Relaxed structures from a DFT study of N on an inner site of S in free-standing monolayer TiS3

They can include metastable forms and reference structures, such as a clean host or a free molecule. Learned potentials proposed many of the starting structures, and made any amorphous part.

A slab (NS143Ti48, charge -1), relaxed in HSE06:
192
Lattice="20.373 0 0 0 20.0266 0 0 0 22" pbc="T T F"
S 16.523 1.481 7.962
S 3.83 3.53 7.989
S 6.729 1.529 8.28
S 10.114 1.487 8.346
S 13.405 1.463 8.329
S 6.969 3.534 8.335
S 10.264 3.504 8.347
S 13.653 3.468 8.286
S 16.972 6.43 8.343
S 6.769 6.484 8.323
S 10.17 6.476 8.331
S 13.565 6.455 8.341
S 20.354 6.467 8.339
S 0.005 8.495 8.343
S 3.395 8.485 8.337
S 6.791 8.51 8.341
S 10.195 8.502 8.332
S 13.6 8.481 8.326
S 16.991 8.463 8.33
S 3.396 11.488 8.318
S 6.79 11.498 8.313
S 10.183 11.49 8.319
S 13.577 11.481 8.323
S 16.973 11.478 8.321
S 20.371 11.487 8.314
S 0.001 13.513 8.313
S 3.397 13.514 8.311
S 6.793 13.524 8.321
S 10.189 13.517 8.317
S 13.584 13.507 8.311
S 16.979 13.505 8.307
S 3.408 16.515 8.295
S 6.789 16.527 8.307
S 10.179 16.51 8.323
S 13.567 16.501 8.325
S 16.951 16.504 8.302
S 20.362 16.499 8.278
S 0.023 18.526 8.29
S 3.415 18.547 8.288
S 10.202 18.536 8.321
S 13.594 18.527 8.308
S 16.99 18.541 8.298
S 6.813 18.554 8.324
S 20.189 1.471 8.352
S 3.188 1.652 8.434
S 3.365 6.448 8.35
S 17.23 3.319 8.468
S 0.153 3.454 8.503
Ti 15.308 2.432 9.741
Ti 5.072 2.554 9.74
Ti 8.491 2.492 9.846
Ti 11.887 2.498 9.848
Ti 1.697 7.488 9.823
Ti 5.082 7.485 9.819
Ti 8.483 7.493 9.819
Ti 11.886 7.486 9.819
Ti 15.286 7.464 9.819
Ti 18.672 7.484 9.825
Ti 1.698 12.505 9.8
Ti 5.093 12.508 9.804
Ti 8.488 12.507 9.806
Ti 11.884 12.503 9.806
Ti 15.28 12.499 9.804
Ti 18.674 12.502 9.8
Ti 1.706 17.502 9.769
Ti 5.092 17.538 9.793
Ti 8.489 17.527 9.808
Ti 11.887 17.52 9.81
Ti 15.285 17.523 9.796
Ti 18.669 17.505 9.768
Ti 1.442 2.383 10.165
Ti 18.944 2.401 10.184
S 5.088 0.002 10.686
S 5.086 5.016 10.718
S 8.493 5.005 10.724
S 11.891 4.999 10.721
S 15.302 4.983 10.71
S 1.696 10.012 10.707
S 5.091 10.009 10.705
S 8.488 10.004 10.704
S 11.886 9.999 10.703
S 15.281 9.997 10.702
S 18.674 10.007 10.705
S 1.7 15.01 10.68
S 5.096 15.012 10.688
S 8.489 15.01 10.696
S 11.883 15.006 10.697
S 15.277 15.002 10.691
S 18.673 15.008 10.68
S 1.736 19.95 10.669
S 8.485 20.014 10.712
S 11.879 20.008 10.719
S 15.271 19.996 10.699
S 18.604 19.973 10.657
S 1.682 5.007 10.757
S 18.714 5.015 10.776
N 0.014 2.211 11.336
S 3.395 17.51 11.546
S 16.98 17.5 11.549
S 20.371 17.516 11.518
S 3.416 2.526 11.594
S 6.778 2.498 11.563
S 10.186 2.493 11.596
S 13.596 2.49 11.565
S 16.954 2.461 11.603
S 0 7.548 11.592
S 3.393 7.512 11.583
S 6.789 7.506 11.574
S 10.187 7.501 11.573
S 13.585 7.494 11.572
S 16.977 7.5 11.582
S -0.001 12.516 11.556
S 3.394 12.514 11.557
S 6.791 12.509 11.559
S 10.186 12.505 11.56
S 13.582 12.502 11.559
S 16.978 12.507 11.557
S 6.786 17.516 11.556
S 10.185 17.509 11.565
S 13.584 17.505 11.56
Ti 20.36 0.096 12.316
Ti -0.002 15.03 12.433
Ti 3.395 15.025 12.438
Ti 6.788 15.016 12.446
Ti 13.584 15.008 12.448
Ti 16.978 15.017 12.44
Ti 3.398 0.013 12.452
Ti 16.961 0 12.47
Ti 3.409 5.016 12.491
Ti 6.796 4.994 12.469
Ti 10.195 4.989 12.477
Ti 13.596 4.98 12.463
Ti 16.975 5.003 12.484
Ti 0.012 5.16 12.483
Ti -0.001 10.032 12.464
Ti 3.396 10.019 12.458
Ti 6.79 10.007 12.457
Ti 10.187 10 12.457
Ti 13.584 9.999 12.455
Ti 16.976 10.011 12.456
Ti 10.186 15.01 12.451
Ti 6.773 20.023 12.451
Ti 10.177 20.011 12.47
Ti 13.581 20.008 12.461
S 8.474 1.002 13.944
S 11.875 0.996 13.948
S 18.676 1.046 13.901
S 1.68 1.069 13.859
S 1.654 4.018 13.923
S 18.738 3.995 13.894
S 8.485 8.994 13.948
S 11.886 8.989 13.946
S 18.679 9.004 13.937
S 1.704 11.044 13.949
S 5.099 11.031 13.945
S 8.492 11.021 13.943
S 11.884 11.015 13.942
S 15.273 11.025 13.939
S 1.692 14.03 13.935
S 5.086 14.006 13.931
S 8.483 14.001 13.939
S 11.885 13.995 13.939
S 15.287 14 13.936
S 18.681 14.015 13.925
S 5.094 16.032 13.933
S 8.489 16.027 13.934
S 11.885 16.021 13.936
S 15.279 16.025 13.931
S 18.674 16.041 13.926
S 1.698 16.056 13.911
S 5.07 19.003 13.935
S 18.731 19.048 13.868
S 1.638 19.071 13.887
S 5.088 1.003 13.954
S 15.257 0.994 13.957
S 5.083 4 13.974
S 8.489 3.984 13.964
S 11.905 3.977 13.961
S 15.313 3.992 13.981
S 1.743 6.043 14.02
S 5.126 6.027 13.963
S 8.499 6.01 13.957
S 11.891 6.003 13.954
S 15.258 6.018 13.951
S 18.642 6.017 14.038
S 1.691 9.019 13.95
S 5.086 9.005 13.95
S 15.286 8.999 13.952
S 18.666 11.03 13.958
S 8.469 19.003 13.953
S 11.884 18.996 13.959
S 15.29 18.993 13.958

A slab (NS143Ti48, charge +1), relaxed in r2SCAN+rVV10:
192
Lattice="20.407 0 0 0 20.027 0 0 0 22" pbc="T T F"
S 6.25 2.877 7.436
S 4.463 3.529 8.296
S 6.81 8.43 8.742
S 13.646 1.483 8.846
S 0.076 3.512 8.824
S 13.565 3.518 8.81
S 17.006 3.516 8.843
S 6.807 6.393 8.833
S 3.386 6.476 8.781
S 10.221 6.474 8.798
S 13.608 6.487 8.81
S 16.993 6.506 8.778
S 20.392 6.49 8.781
S -0.001 8.523 8.765
S 3.41 8.509 8.776
S 10.199 8.507 8.808
S 13.59 8.52 8.799
S 16.983 8.54 8.787
S 3.395 11.514 8.771
S 6.8 11.483 8.797
S 10.205 11.497 8.788
S 13.607 11.499 8.799
S 17.006 11.505 8.797
S 20.402 11.498 8.799
S 3.397 13.549 8.802
S 6.802 13.519 8.771
S 10.205 13.531 8.793
S 13.603 13.532 8.801
S 17.002 13.538 8.806
S 20.402 13.531 8.793
S 0.001 16.507 8.84
S 6.791 16.547 8.82
S 10.2 16.517 8.821
S 13.608 16.508 8.821
S 17.014 16.509 8.826
S 3.394 16.582 8.793
S 10.199 18.55 8.813
S 13.601 18.541 8.826
S 17.003 18.544 8.828
S 20.403 18.541 8.818
S 6.792 18.59 8.814
S 10.251 1.49 8.933
S 17.07 1.486 8.9
S 3.443 1.851 8.859
S 10.064 3.513 8.864
S 3.391 18.619 8.863
S 0.002 1.493 8.982
S 6.85 1.692 9.016
Ti 15.339 2.511 10.32
Ti 1.692 7.513 10.272
Ti 5.099 7.489 10.277
Ti 8.506 7.48 10.293
Ti 11.91 7.503 10.307
Ti 15.304 7.516 10.298
Ti 18.692 7.526 10.272
Ti 1.698 12.515 10.289
Ti 5.1 12.514 10.28
Ti 8.5 12.51 10.283
Ti 11.903 12.512 10.295
Ti 15.304 12.514 10.301
Ti 18.704 12.514 10.299
Ti 1.697 17.533 10.325
Ti 8.493 17.54 10.307
Ti 11.905 17.521 10.319
Ti 15.308 17.518 10.323
Ti 18.703 17.519 10.328
Ti 5.097 17.557 10.315
Ti 11.978 2.519 10.351
Ti 18.766 2.588 10.461
Ti 8.705 2.525 10.56
Ti 5.009 2.564 10.566
Ti 1.275 2.557 10.766
S 1.779 4.993 11.146
S 8.484 0.022 11.245
S 5.13 4.959 11.198
S 8.484 4.965 11.213
S 11.907 4.998 11.222
S 15.298 5.008 11.204
S 18.658 5.058 11.151
S 1.7 9.996 11.173
S 5.104 9.989 11.164
S 8.499 9.989 11.175
S 11.901 10.003 11.191
S 15.301 10.011 11.193
S 18.705 10.006 11.185
S 1.701 15.016 11.198
S 5.098 15.027 11.185
S 8.497 15.025 11.188
S 11.901 15.018 11.2
S 15.304 15.012 11.207
S 18.706 15.007 11.21
S 11.912 20.02 11.239
S 15.314 20.018 11.229
S 1.692 0.02 11.271
S 5.083 0.033 11.27
S 18.729 20.001 11.257
N 20.249 2.742 11.804
S 0.001 7.483 12.029
S 3.406 7.483 12.047
S 6.798 12.507 12.049
S 13.617 2.496 12.118
S 16.977 2.504 12.122
S 6.797 7.477 12.058
S 10.197 7.49 12.07
S 13.606 7.508 12.075
S 17.005 7.515 12.063
S 0.004 12.501 12.065
S 3.404 12.5 12.052
S 10.195 12.507 12.057
S 13.599 12.51 12.067
S 17.006 12.506 12.071
S 0.003 17.487 12.103
S 3.401 17.524 12.096
S 6.799 17.54 12.087
S 10.197 17.526 12.084
S 13.605 17.514 12.09
S 17.005 17.507 12.098
S 3.331 2.478 12.215
S 6.827 2.501 12.182
S 10.313 2.485 12.214
Ti 20.388 4.895 12.811
Ti 0.001 9.989 12.948
Ti 3.402 9.99 12.939
Ti 6.798 10.001 12.94
Ti 3.392 4.97 12.997
Ti 6.803 4.991 13.027
Ti 10.224 5.017 13.002
Ti 13.626 5.019 12.989
Ti 17.005 5.002 12.971
Ti 10.198 10.008 12.952
Ti 13.603 10.013 12.964
Ti 17.005 10.003 12.961
Ti 0.002 14.986 12.976
Ti 3.403 14.999 12.961
Ti 6.798 15.009 12.954
Ti 10.197 15.008 12.962
Ti 13.601 15.005 12.974
Ti 17.004 14.998 12.978
Ti 20.399 19.893 12.985
Ti 6.801 20.017 13.042
Ti 10.226 19.995 13.021
Ti 13.625 20.003 13.003
Ti 17.008 19.993 13.001
Ti 3.396 19.992 13.058
S 18.751 0.998 14.426
S 1.676 3.933 14.423
S 18.734 3.935 14.386
S 1.63 5.964 14.381
S 18.764 5.968 14.401
S 1.708 8.963 14.438
S 5.106 8.982 14.441
S 8.496 8.991 14.447
S 18.707 8.969 14.447
S 1.705 10.996 14.447
S 5.095 11.015 14.436
S 8.49 11.023 14.444
S 5.108 13.977 14.45
S 1.634 0.968 14.495
S 8.519 0.986 14.535
S 11.93 0.973 14.531
S 15.336 0.988 14.513
S 5.107 3.989 14.515
S 8.52 4 14.509
S 11.916 4.013 14.501
S 15.314 3.999 14.49
S 5.071 6.024 14.479
S 8.503 6.035 14.488
S 11.917 6.046 14.486
S 15.33 6.035 14.479
S 11.894 8.996 14.457
S 15.299 8.993 14.462
S 11.894 11.029 14.457
S 15.308 11.025 14.461
S 18.716 11.003 14.458
S 1.713 13.967 14.463
S 8.497 13.985 14.452
S 11.893 13.982 14.459
S 15.296 13.981 14.471
S 18.704 13.978 14.482
S 1.702 16 14.472
S 5.097 16.009 14.466
S 8.493 16.017 14.463
S 11.895 16.014 14.474
S 15.305 16.013 14.479
S 18.712 16.012 14.468
S 1.709 18.962 14.545
S 5.12 18.969 14.525
S 8.514 18.98 14.506
S 11.914 18.967 14.495
S 15.296 18.98 14.499
S 18.685 18.993 14.548
S 5.084 0.976 14.564

A slab (NS143Ti48, charge +1), relaxed in rev-vdW-DF2:
192
Lattice="20.3789 0 0 0 19.9702 0 0 0 22" pbc="T T F"
S 3.975 1.496 7.993
S 3.978 3.482 7.999
S 6.845 1.484 8.216
S 6.843 3.489 8.215
S 10.148 1.465 8.325
S 13.576 1.458 8.302
S 17.036 1.463 8.348
S 0.082 3.52 8.34
S 10.146 3.509 8.323
S 13.567 3.515 8.302
S 17.008 3.516 8.336
S 3.371 6.439 8.307
S 6.783 6.445 8.314
S 10.182 6.453 8.305
S 13.573 6.456 8.299
S 16.962 6.47 8.27
S 20.358 6.462 8.272
S 0.001 8.518 8.27
S 3.417 8.494 8.269
S 6.805 8.499 8.295
S 10.191 8.509 8.306
S 13.577 8.512 8.297
S 16.965 8.527 8.285
S 6.788 11.447 8.3
S 10.186 11.447 8.301
S 13.583 11.448 8.302
S 20.374 11.446 8.304
S 3.39 11.451 8.295
S 16.98 11.451 8.299
S 3.393 13.508 8.306
S 6.79 13.503 8.301
S 10.186 13.502 8.302
S 13.582 13.503 8.303
S 16.978 13.506 8.305
S 20.375 13.5 8.298
S -0.002 16.43 8.312
S 6.797 16.45 8.305
S 10.192 16.438 8.312
S 13.587 16.438 8.307
S 16.982 16.435 8.305
S 3.401 16.471 8.283
S 3.366 18.526 8.346
S 6.78 18.504 8.326
S 10.182 18.493 8.312
S 13.577 18.493 8.311
S 16.969 18.492 8.301
S 20.364 18.486 8.291
S 0.06 1.473 8.424
Ti 11.928 2.487 9.833
Ti 15.303 2.487 9.792
Ti 1.687 7.493 9.773
Ti 5.09 7.481 9.796
Ti 8.493 7.482 9.805
Ti 11.887 7.483 9.803
Ti 15.278 7.488 9.79
Ti 18.665 7.497 9.769
Ti 1.693 12.473 9.799
Ti 5.09 12.474 9.798
Ti 8.488 12.474 9.799
Ti 11.885 12.474 9.801
Ti 15.281 12.475 9.801
Ti 18.676 12.474 9.801
Ti 1.683 17.46 9.805
Ti 5.087 17.468 9.811
Ti 8.493 17.464 9.812
Ti 11.889 17.463 9.809
Ti 15.283 17.463 9.805
Ti 18.67 17.462 9.801
Ti 5.113 2.486 9.912
Ti 8.572 2.489 9.929
Ti 18.722 2.535 9.935
Ti 1.26 2.532 10.264
S 1.757 4.983 10.643
S 18.64 5.024 10.647
S 1.708 0.012 10.702
S 5.111 -0.001 10.714
S 5.121 4.974 10.699
S 8.496 4.978 10.714
S 11.885 4.98 10.704
S 15.275 4.985 10.685
S 1.693 9.969 10.684
S 5.09 9.971 10.688
S 8.487 9.975 10.694
S 11.883 9.977 10.696
S 15.277 9.978 10.693
S 18.676 9.974 10.687
S 1.693 14.971 10.698
S 5.089 14.974 10.696
S 8.487 14.973 10.699
S 11.884 14.971 10.701
S 15.279 14.97 10.701
S 18.677 14.967 10.701
S 18.683 19.947 10.703
S 8.496 19.968 10.72
S 11.888 19.966 10.709
S 15.286 19.964 10.698
N 20.216 2.645 11.318
S 20.375 7.455 11.543
S 3.392 2.482 11.575
S 6.827 2.487 11.619
S 10.232 2.488 11.635
S 13.594 2.488 11.596
S 16.95 2.49 11.604
S 3.392 7.472 11.567
S 6.791 7.476 11.582
S 10.19 7.479 11.587
S 13.586 7.48 11.579
S 16.978 7.485 11.567
S 3.392 12.469 11.577
S 6.788 12.473 11.577
S 10.185 12.474 11.579
S 13.582 12.473 11.581
S 16.981 12.471 11.581
S 20.377 12.467 11.581
S 3.391 17.47 11.587
S 6.792 17.47 11.591
S 10.19 17.468 11.592
S 13.586 17.468 11.588
S 16.98 17.462 11.587
S 20.376 17.461 11.585
Ti 20.366 4.894 12.334
Ti 20.376 19.918 12.425
Ti 3.401 4.969 12.477
Ti 6.797 4.994 12.501
Ti 10.203 4.999 12.502
Ti 13.599 4.993 12.484
Ti 16.978 4.985 12.467
Ti 3.391 9.967 12.467
Ti 6.788 9.977 12.472
Ti 10.187 9.981 12.476
Ti 13.584 9.979 12.476
Ti 16.979 9.972 12.47
Ti 20.375 9.96 12.465
Ti 3.392 14.965 12.477
Ti 6.789 14.967 12.478
Ti 10.187 14.967 12.48
Ti 13.584 14.966 12.482
Ti 16.978 14.963 12.48
Ti 20.375 14.96 12.481
Ti 3.402 19.959 12.497
Ti 6.801 19.955 12.508
Ti 10.205 19.952 12.506
Ti 13.599 19.958 12.49
Ti 16.983 19.951 12.483
S 1.66 1.027 13.931
S 18.723 1.036 13.902
S 1.677 3.899 13.897
S 18.703 3.915 13.893
S 1.64 5.953 13.897
S 18.73 5.969 13.905
S 5.084 1.014 13.999
S 8.499 1.012 14.007
S 11.905 1.011 14.001
S 15.307 1.009 13.997
S 5.096 3.955 13.986
S 8.502 3.966 13.998
S 11.903 3.968 13.992
S 15.295 3.965 13.982
S 5.074 6.013 13.981
S 8.492 6.022 13.996
S 11.901 6.025 13.986
S 15.302 6.022 13.971
S 1.696 8.926 13.961
S 5.093 8.945 13.967
S 15.279 8.948 13.973
S 18.675 8.931 13.963
S 8.486 8.952 13.971
S 11.883 8.953 13.975
S 1.691 10.982 13.968
S 5.084 10.999 13.967
S 8.483 11.006 13.973
S 11.885 11.008 13.975
S 15.286 11.004 13.972
S 18.682 10.987 13.968
S 1.698 13.934 13.976
S 5.092 13.936 13.973
S 8.487 13.937 13.975
S 11.883 13.937 13.977
S 15.279 13.934 13.977
S 18.676 13.941 13.986
S 1.692 15.99 13.977
S 5.088 15.991 13.977
S 8.484 15.992 13.978
S 11.883 15.992 13.982
S 15.282 15.989 13.984
S 18.678 15.996 13.97
S 1.696 18.942 13.978
S 5.101 18.927 13.991
S 8.502 18.926 13.998
S 11.9 18.925 13.987
S 15.285 18.922 13.978
S 18.689 18.952 13.994

A slab (NS143Ti48, net moment 1 μB), relaxed in rev-vdW-DF2:
192
Lattice="20.3789 0 0 0 19.9702 0 0 0 22" pbc="T T F"
S 3.72 3.526 8.002
S 20.376 16.428 8.246
S 0.016 18.484 8.25
S 16.988 18.48 8.249
S 20.341 1.449 8.301
S 6.74 1.474 8.267
S 10.156 1.459 8.284
S 13.56 1.459 8.288
S 16.969 1.46 8.331
S 3.298 1.581 8.344
S 6.898 3.516 8.267
S 10.227 3.512 8.293
S 13.622 3.515 8.281
S 17.081 3.508 8.35
S 3.36 6.423 8.308
S 6.768 6.445 8.282
S 10.175 6.446 8.284
S 13.573 6.445 8.292
S 16.964 6.443 8.289
S 20.356 6.449 8.28
S -0.001 8.506 8.294
S 3.397 8.485 8.272
S 6.795 8.502 8.286
S 10.193 8.503 8.287
S 13.592 8.502 8.288
S 16.986 8.501 8.291
S 0.001 11.44 8.275
S 3.399 11.435 8.28
S 6.796 11.442 8.276
S 10.192 11.441 8.28
S 13.587 11.439 8.282
S 16.983 11.435 8.283
S 0.004 13.496 8.279
S 3.399 13.492 8.27
S 6.797 13.499 8.277
S 10.194 13.498 8.278
S 13.591 13.496 8.279
S 16.988 13.492 8.276
S 3.411 16.442 8.256
S 6.798 16.445 8.273
S 10.19 16.439 8.281
S 13.579 16.436 8.279
S 16.965 16.422 8.268
S 3.421 18.501 8.251
S 6.818 18.501 8.276
S 10.206 18.496 8.282
S 13.595 18.492 8.277
S 0.079 3.489 8.403
Ti 1.708 17.451 9.744
Ti 18.68 17.451 9.75
Ti 5.075 2.518 9.768
Ti 8.494 2.478 9.803
Ti 11.895 2.485 9.791
Ti 15.295 2.489 9.782
Ti 1.686 7.479 9.785
Ti 5.082 7.473 9.783
Ti 8.485 7.473 9.784
Ti 11.884 7.475 9.787
Ti 15.281 7.475 9.791
Ti 18.672 7.477 9.79
Ti 1.702 12.469 9.775
Ti 5.098 12.47 9.775
Ti 8.494 12.471 9.778
Ti 11.891 12.47 9.78
Ti 15.287 12.469 9.78
Ti 18.684 12.469 9.778
Ti 5.101 17.475 9.767
Ti 8.498 17.468 9.779
Ti 11.894 17.466 9.782
Ti 15.288 17.463 9.772
Ti 18.747 2.429 9.942
Ti 1.317 2.418 10.194
S 1.75 19.924 10.639
S 18.644 19.913 10.634
S 5.098 0.006 10.663
S 1.689 4.969 10.696
S 5.079 4.988 10.68
S 8.487 4.979 10.683
S 11.889 4.981 10.685
S 15.289 4.985 10.688
S 18.691 5 10.706
S 1.695 9.977 10.676
S 5.091 9.974 10.674
S 8.489 9.973 10.676
S 11.887 9.974 10.678
S 15.283 9.975 10.681
S 18.68 9.98 10.682
S 1.705 14.97 10.659
S 5.101 14.971 10.664
S 8.497 14.969 10.671
S 11.892 14.967 10.674
S 15.287 14.966 10.671
S 18.687 14.969 10.664
S 8.494 19.962 10.679
S 11.893 19.961 10.681
S 15.283 19.956 10.673
N 20.254 2.274 11.275
S 0.01 17.481 11.515
S 3.402 17.467 11.539
S 16.989 17.458 11.545
S 3.392 2.508 11.574
S 6.788 2.483 11.558
S 10.198 2.484 11.57
S 13.588 2.486 11.568
S 16.952 2.483 11.592
S -0.001 7.495 11.568
S 3.39 7.482 11.564
S 6.788 7.475 11.559
S 10.186 7.476 11.562
S 13.584 7.479 11.567
S 16.981 7.485 11.571
S 0.005 12.479 11.556
S 3.398 12.476 11.552
S 6.794 12.472 11.553
S 10.191 12.47 11.556
S 13.589 12.471 11.557
S 16.988 12.474 11.557
S 6.795 17.468 11.551
S 10.194 17.464 11.559
S 13.593 17.463 11.556
Ti 20.37 0.095 12.31
Ti 0.004 5.05 12.423
Ti 0.008 14.983 12.437
Ti 3.402 14.977 12.439
Ti 6.796 14.971 12.444
Ti 10.193 14.967 12.45
Ti 16.989 14.974 12.445
Ti 3.403 0.013 12.453
Ti 3.4 4.986 12.478
Ti 6.791 4.979 12.455
Ti 10.192 4.978 12.461
Ti 13.589 4.979 12.465
Ti 16.981 4.993 12.47
Ti 0.001 9.989 12.457
Ti 3.397 9.981 12.451
Ti 6.791 9.976 12.45
Ti 10.188 9.974 12.453
Ti 13.585 9.976 12.457
Ti 16.982 9.982 12.457
Ti 13.591 14.967 12.45
Ti 6.787 19.962 12.452
Ti 10.191 19.958 12.46
Ti 13.591 19.957 12.459
Ti 16.979 19.966 12.451
S 1.684 1.086 13.869
S 18.698 1.06 13.89
S 18.727 3.941 13.885
S 1.657 3.961 13.925
S 18.683 8.949 13.946
S 5.097 11.009 13.95
S 5.094 13.944 13.941
S 8.491 13.941 13.948
S 15.295 13.942 13.948
S 1.702 13.968 13.949
S 18.693 13.957 13.942
S 1.707 16.025 13.926
S 5.101 16.001 13.944
S 8.495 15.998 13.946
S 11.892 15.996 13.949
S 15.289 15.999 13.947
S 18.688 16.014 13.938
S 5.078 18.93 13.944
S 1.639 19.002 13.892
S 18.736 18.976 13.878
S 5.1 1.018 13.962
S 8.491 1.017 13.951
S 11.89 1.014 13.957
S 15.286 1.012 13.963
S 5.083 3.96 13.966
S 8.484 3.952 13.959
S 11.891 3.954 13.967
S 15.302 3.966 13.981
S 1.702 6.017 13.976
S 5.108 6.018 13.962
S 8.491 6.009 13.954
S 11.882 6.012 13.958
S 15.269 6.023 13.96
S 18.676 5.996 13.998
S 8.486 8.948 13.953
S 11.885 8.949 13.957
S 1.695 8.961 13.957
S 5.089 8.952 13.953
S 15.286 8.955 13.963
S 1.703 11.018 13.951
S 8.49 11.005 13.95
S 11.884 11.005 13.953
S 15.28 11.012 13.953
S 18.679 11.006 13.966
S 11.892 13.939 13.951
S 8.484 18.931 13.956
S 11.892 18.928 13.959
S 15.301 18.925 13.953

A slab (NS143Ti48, charge -1), relaxed in rev-vdW-DF2:
192
Lattice="20.3789 0 0 0 19.9702 0 0 0 22" pbc="T T F"
S 16.565 1.45 7.986
S 3.779 3.537 8.025
S 13.405 1.445 8.302
S 6.711 1.499 8.272
S 10.101 1.466 8.324
S 6.967 3.534 8.309
S 10.277 3.51 8.325
S 13.667 3.479 8.274
S 3.363 6.407 8.315
S 6.764 6.446 8.297
S 10.162 6.439 8.306
S 13.556 6.42 8.309
S 16.961 6.393 8.299
S 20.351 6.431 8.285
S 0.009 8.49 8.307
S 3.407 8.481 8.302
S 6.799 8.504 8.314
S 10.2 8.497 8.307
S 13.601 8.478 8.299
S 16.991 8.459 8.295
S 3.395 11.444 8.288
S 6.79 11.45 8.286
S 10.186 11.442 8.292
S 13.582 11.434 8.295
S 16.98 11.433 8.292
S 20.377 11.442 8.285
S 0.003 13.501 8.289
S 3.398 13.502 8.288
S 6.796 13.508 8.296
S 10.193 13.5 8.292
S 13.589 13.492 8.285
S 16.985 13.492 8.281
S 10.18 16.447 8.303
S 13.575 16.441 8.305
S 3.399 16.468 8.283
S 6.785 16.464 8.291
S 16.963 16.455 8.29
S 20.368 16.451 8.277
S 0.032 18.51 8.271
S 3.424 18.534 8.277
S 6.824 18.523 8.305
S 10.214 18.505 8.302
S 13.608 18.5 8.29
S 17.007 18.53 8.288
S 20.193 1.474 8.385
S 3.167 1.614 8.441
S 0.164 3.487 8.45
S 17.236 3.341 8.453
Ti 15.304 2.432 9.755
Ti 5.078 2.541 9.761
Ti 8.491 2.486 9.847
Ti 11.888 2.489 9.848
Ti 15.287 7.443 9.798
Ti 1.695 7.462 9.796
Ti 5.081 7.464 9.803
Ti 8.483 7.472 9.808
Ti 11.885 7.465 9.807
Ti 18.674 7.457 9.796
Ti 1.698 12.473 9.788
Ti 5.092 12.476 9.791
Ti 8.49 12.474 9.793
Ti 11.889 12.469 9.793
Ti 15.286 12.467 9.79
Ti 18.681 12.47 9.787
Ti 1.707 17.475 9.775
Ti 5.095 17.495 9.79
Ti 8.495 17.479 9.803
Ti 11.896 17.473 9.804
Ti 15.296 17.481 9.791
Ti 18.68 17.478 9.772
Ti 1.461 2.449 10.165
Ti 18.941 2.456 10.194
S 5.094 0.012 10.689
S 1.714 4.986 10.715
S 5.09 4.997 10.71
S 8.49 4.99 10.717
S 11.89 4.984 10.713
S 15.294 4.959 10.698
S 18.688 4.998 10.733
S 1.694 9.974 10.686
S 5.09 9.979 10.69
S 8.488 9.977 10.692
S 11.886 9.971 10.689
S 15.283 9.966 10.684
S 18.678 9.97 10.684
S 1.701 14.977 10.676
S 5.097 14.977 10.68
S 8.493 14.972 10.687
S 11.891 14.967 10.688
S 15.288 14.965 10.682
S 18.684 14.975 10.675
S 1.723 19.922 10.689
S 15.282 19.949 10.699
S 18.628 19.946 10.672
S 8.491 19.96 10.71
S 11.888 19.956 10.714
N 0.018 2.355 11.385
S -0.001 17.485 11.547
S 3.432 2.516 11.621
S 6.785 2.493 11.589
S 10.188 2.487 11.613
S 13.595 2.483 11.587
S 16.948 2.462 11.624
S -0.001 7.479 11.578
S 3.392 7.485 11.586
S 6.79 7.483 11.583
S 10.189 7.48 11.584
S 13.59 7.471 11.579
S 16.981 7.469 11.581
S -0.001 12.476 11.565
S 3.393 12.479 11.565
S 6.791 12.476 11.567
S 10.19 12.472 11.569
S 13.588 12.468 11.566
S 16.985 12.47 11.564
S 3.398 17.474 11.567
S 6.788 17.472 11.573
S 10.19 17.464 11.58
S 13.589 17.461 11.576
S 16.985 17.462 11.57
Ti 20.363 0.087 12.365
Ti 0.016 5.005 12.435
Ti -0.001 14.984 12.449
Ti 3.397 0.011 12.478
Ti 3.414 4.991 12.505
Ti 6.798 4.988 12.489
Ti 10.199 4.983 12.491
Ti 13.601 4.972 12.48
Ti 16.98 4.974 12.493
Ti -0.001 9.979 12.461
Ti 3.394 9.982 12.463
Ti 6.79 9.981 12.465
Ti 10.19 9.976 12.465
Ti 13.589 9.971 12.461
Ti 16.982 9.972 12.458
Ti 3.395 14.981 12.453
Ti 6.79 14.974 12.459
Ti 10.19 14.968 12.463
Ti 13.59 14.965 12.46
Ti 16.985 14.972 12.454
Ti 6.776 19.967 12.476
Ti 10.179 19.956 12.489
Ti 13.583 19.953 12.483
Ti 16.965 19.967 12.493
S 1.676 1.079 13.901
S 18.726 3.922 13.907
S 18.68 8.935 13.947
S 18.687 13.943 13.946
S 1.701 16.025 13.94
S 1.646 18.994 13.944
S 18.729 18.96 13.908
S 5.084 1.016 13.997
S 8.476 1.019 13.98
S 11.878 1.012 13.984
S 15.265 1.009 13.992
S 18.681 1.045 13.96
S 1.678 3.956 13.958
S 5.101 3.971 14.004
S 8.498 3.961 13.993
S 11.906 3.953 13.987
S 15.306 3.964 14.011
S 1.693 6.014 13.984
S 5.107 6.031 13.995
S 8.496 6.019 13.988
S 11.895 6.011 13.986
S 15.278 6.023 13.974
S 18.69 5.977 14.014
S 11.887 8.946 13.965
S 1.692 8.96 13.97
S 5.088 8.957 13.969
S 8.486 8.953 13.969
S 15.286 8.951 13.972
S 1.696 11.018 13.958
S 5.093 11.015 13.966
S 8.492 11.011 13.965
S 11.891 11.004 13.964
S 15.284 11.01 13.954
S 18.677 10.994 13.975
S 5.089 13.943 13.954
S 8.487 13.942 13.964
S 11.89 13.936 13.963
S 15.292 13.938 13.962
S 1.695 13.967 13.964
S 5.097 16.001 13.964
S 8.494 16 13.96
S 11.893 15.993 13.962
S 15.288 15.996 13.958
S 18.683 16.001 13.964
S 5.079 18.927 13.97
S 8.479 18.931 13.987
S 11.888 18.924 13.989
S 15.291 18.919 13.991
